Relaxed structures: P-3m1 Nd2O3(0001) on P63/mmc MoSe2(0001)

3 cells of Nd2O3(0001) on 4 of MoSe2(0001), with [01-10] along [11-20]; the film is strained by −0.5% and −0.5% in the plane and +0.9% along its normal. The learned potential PET-MAD placed the film on the substrate, for up to three pairs of terminations. DFT then relaxed up to 6 Å on each side of the interface, with the rest of the substrate held and the rest of the film rigid, and the same atoms of each slab alone.

The strained slab of P-3m1 Nd2O3(0001) alone (24 Nd and 36 O atoms), relaxed in r2SCAN+rVV10:
60
Lattice="6.6199 0 0 -3.31 5.733 0 0 0 36" pbc="T T F"
O 0.596 1.874 6.781
O 3.906 3.785 6.783
O 0.596 5.696 6.782
Nd 5.009 1.874 7.434
Nd 1.698 3.785 7.434
Nd -1.611 5.696 7.434
O 2.802 1.873 8.947
O -0.506 3.785 8.947
O 2.803 5.697 8.947
Nd 0.596 1.874 10.434
Nd 3.906 3.785 10.434
Nd 0.596 5.696 10.434
O 5.009 1.874 11.088
O 1.7 3.785 11.088
O -1.61 5.696 11.089
O 0.596 1.874 12.834
O 3.906 3.785 12.834
O 0.596 5.696 12.834
Nd 5.01 1.874 13.488
Nd 1.7 3.785 13.488
Nd -1.61 5.696 13.488
O 2.804 1.873 14.981
O -0.506 3.784 14.981
O 2.804 5.696 14.981
Nd 0.598 1.874 16.475
Nd 3.908 3.785 16.475
Nd 0.598 5.696 16.475
O 5.011 1.873 17.129
O 1.702 3.784 17.129
O -1.608 5.696 17.129
O 0.596 1.874 18.869
O 3.906 3.785 18.869
O 0.596 5.696 18.869
Nd 5.01 1.874 19.523
Nd 1.7 3.785 19.523
Nd -1.61 5.696 19.523
O 2.804 1.873 21.016
O -0.506 3.784 21.016
O 2.804 5.696 21.016
Nd 0.598 1.874 22.51
Nd 3.908 3.785 22.51
Nd 0.598 5.696 22.51
O 5.011 1.873 23.165
O 1.702 3.784 23.165
O -1.608 5.696 23.165
O 0.598 1.875 24.971
O 3.908 3.786 24.971
O 0.598 5.697 24.971
Nd 5.008 1.873 25.674
Nd 1.698 3.784 25.674
Nd -1.612 5.695 25.674
O 2.807 1.88 27.218
O -0.503 3.791 27.218
O 2.807 5.702 27.218
Nd 0.597 1.873 28.792
Nd 3.907 3.784 28.792
Nd 0.597 5.696 28.792
O 5.011 1.874 29.489
O 1.701 3.785 29.489
O -1.609 5.696 29.489
